Relaxed point defects in CaTi2O4 (Cmcm)

Each is one defect in a periodic cell, named by the atoms that it adds and removes. Nearby atoms may have rearranged, and its site needn't be the most stable one. Unless it was free, the lattice is the bulk crystal's, which may come from another functional.

One Ti vacancy (Ca16O64Ti31, net moment 2 μB), relaxed in r2SCAN+U:
111
Lattice="-3.0956 10.0254 0 0.0034 -20.0497 9.9861 -0.0034 20.0497 9.9861" pbc="T T T"
Ca -0.005 1.34 2.336
Ca -1.543 6.097 2.435
O -1.589 9.472 2.48
O -0.01 4.443 2.746
O -3.086 7.273 3.921
O -0.021 7.287 3.928
O -1.635 12.365 3.946
O -1.481 2.338 3.954
Ti -0.017 -6.333 4.323
Ti -1.541 -1.319 4.306
Ti -0.021 3.733 4.344
Ti -1.573 8.706 4.288
O -1.601 14.986 5.045
O -0.01 -0.031 5.061
O -1.514 4.955 5.069
Ti -1.538 1.316 5.705
Ti -3.087 6.324 5.667
Ti -0.017 6.363 5.692
Ti -1.587 11.345 5.695
O -0.007 -7.313 6.07
O -1.547 -2.308 6.059
O -0.008 2.698 6.135
O -1.548 7.738 6.061
O -0.004 -14.45 7.514
Ca -0.004 -11.217 7.536
O -1.537 -9.468 7.488
Ca -1.57 -6.166 7.517
O -0.001 -4.423 7.481
Ca -0.01 -1.151 7.474
O -1.569 0.572 7.505
Ca -1.554 3.86 7.495
O -0.013 5.608 7.509
Ca -0.013 8.892 7.532
O -1.562 10.611 7.498
Ca -1.562 13.876 7.52
O -1.568 -12.324 8.935
O -0.015 -7.287 8.9
O -1.534 -2.322 8.928
O -0.01 2.71 8.935
O -1.553 7.74 8.916
O -1.587 17.772 8.927
O -3.021 22.706 8.876
Ti -1.561 -8.698 9.294
Ti -1.565 1.322 9.325
Ti -3.067 6.334 9.305
Ti -0.009 6.313 9.327
Ti -1.54 11.322 9.329
Ti -0.037 16.362 9.311
Ti -1.468 21.487 9.32
Ti -0.023 -13.808 9.37
O -3.093 -0.042 9.943
O -0.01 9.991 9.937
O -1.404 -5.034 9.987
O -0.012 0.01 10.003
O -1.609 4.957 10.009
O -1.551 15.007 9.984
O -0.06 20.107 9.975
O -1.681 25.139 10.003
Ti -0.169 -6.35 10.636
Ti -1.572 -11.35 10.663
Ti -1.552 -1.346 10.651
Ti -0.005 3.678 10.668
Ti -1.546 8.705 10.66
Ti -1.588 18.723 10.685
Ti -2.992 23.721 10.653
O -1.343 -7.776 11.04
O -1.606 2.318 11.048
O -1.522 12.316 11.039
O -1.714 22.168 11.046
O -0.009 -12.767 11.061
O -3.087 7.29 11.061
O -0.021 7.278 11.071
O -0.042 17.346 11.067
O -0.021 -5.662 12.453
Ca -1.577 -3.924 12.452
O -1.549 -0.601 12.479
Ca -3.086 1.115 12.545
Ca -0.008 1.147 12.469
O -0.011 4.409 12.49
Ca -1.568 6.133 12.481
O -1.564 9.421 12.485
Ca -0.018 11.148 12.539
Ca -1.548 16.158 12.487
O -1.533 19.48 12.491
O -3.091 24.461 12.521
O -0.032 -2.759 13.908
O -1.558 2.283 13.916
O -0.01 7.286 13.913
O -1.562 12.307 13.915
Ti -0.007 -6.352 14.314
Ti -1.565 -1.334 14.29
Ti -0.011 3.675 14.307
Ti -1.563 8.687 14.306
O -0.023 -10.006 14.941
O -0.002 10.03 14.95
O -0.013 -0.015 14.986
O -1.568 5 14.987
O -1.558 15.03 14.993
Ti -0.032 -3.706 15.654
Ti -1.558 1.306 15.683
Ti -0.003 6.331 15.659
Ti -1.553 11.335 15.667
O -0.018 -7.3 16.044
O -0.006 2.719 16.047
O -1.568 7.718 16.048
O -1.571 -2.287 16.053
O -0.033 -4.419 17.461
Ca -0.022 -1.154 17.474
O -1.574 0.576 17.479
Ca -1.558 3.902 17.454
O -0.096 2.541 18.783
